Relaxed surfaces of Ti4N (C2/m)

Miller indices refer to the conventional cell with roughly a = 10.8 Å, b = 3.0 Å, c = 5.1 Å, beta = 118.3°. A slab's termination, or an adsorbate's site, needn't be the most stable one. Unless it was free, the lattice is the bulk crystal's, which may come from another functional.

A (100) slab (2 N and 8 Ti atoms), relaxed in r2SCAN:
10
Lattice="2.9785 0 0 0 5.1287 0 0 0 21.9307" pbc="T T F"
Ti 1.489 0.661 7.395
Ti 0 3.381 7.468
N 0 5.084 8.61
Ti 0 1.605 9.819
Ti 1.489 4.25 9.753
Ti 1.489 0.784 12.112
Ti 0 3.268 12.178
N 1.489 2.433 13.32
Ti 0 1.728 14.535
Ti 1.489 4.137 14.462

A (100) slab with H added as an adsorbate (1 H, 4 N and 16 Ti atoms), relaxed in r2SCAN with the first 10 atoms held:
21
Lattice="2.9785 5.1287 0 -2.9785 5.1287 0 0 0 21.9307" pbc="T T F"
Ti -1.489 5.79 6.145
Ti 1.489 5.79 6.145
Ti 0 3.381 6.218
Ti 0 8.51 6.218
N 0 5.084 7.36
N 0 10.213 7.36
Ti -1.489 4.25 8.503
Ti 1.489 4.25 8.503
Ti 0 1.605 8.569
Ti 0 6.734 8.569
Ti -1.489 5.918 10.849
Ti -0.009 3.263 10.934
Ti 1.489 5.917 10.878
Ti 0.009 8.392 10.934
N -1.489 7.56 12.067
N 1.489 7.574 12.096
Ti 1.489 4.148 13.155
Ti -1.489 4.174 13.231
Ti 0.011 1.73 13.295
Ti -0.011 6.859 13.295
H -1.489 5.912 14.214

A (100) slab with H added as an adsorbate (1 H, 4 N and 16 Ti atoms), relaxed in r2SCAN with the first 10 atoms held:
21
Lattice="2.9785 5.1287 0 -2.9785 5.1287 0 0 0 21.9307" pbc="T T F"
Ti -1.489 5.79 6.145
Ti 1.489 5.79 6.145
Ti 0 3.381 6.218
Ti 0 8.51 6.218
N 0 5.084 7.36
N 0 10.213 7.36
Ti -1.489 4.25 8.503
Ti 1.489 4.25 8.503
Ti 0 1.605 8.569
Ti 0 6.734 8.569
Ti -1.491 5.916 10.86
Ti 1.491 5.916 10.86
Ti 0 8.394 10.924
Ti 0 3.274 10.952
N -1.504 7.577 12.09
N 1.504 7.577 12.09
Ti 0 6.771 13.197
Ti 0 1.64 13.254
Ti -1.552 4.121 13.256
Ti 1.552 4.121 13.256
H 0 10.203 14.238
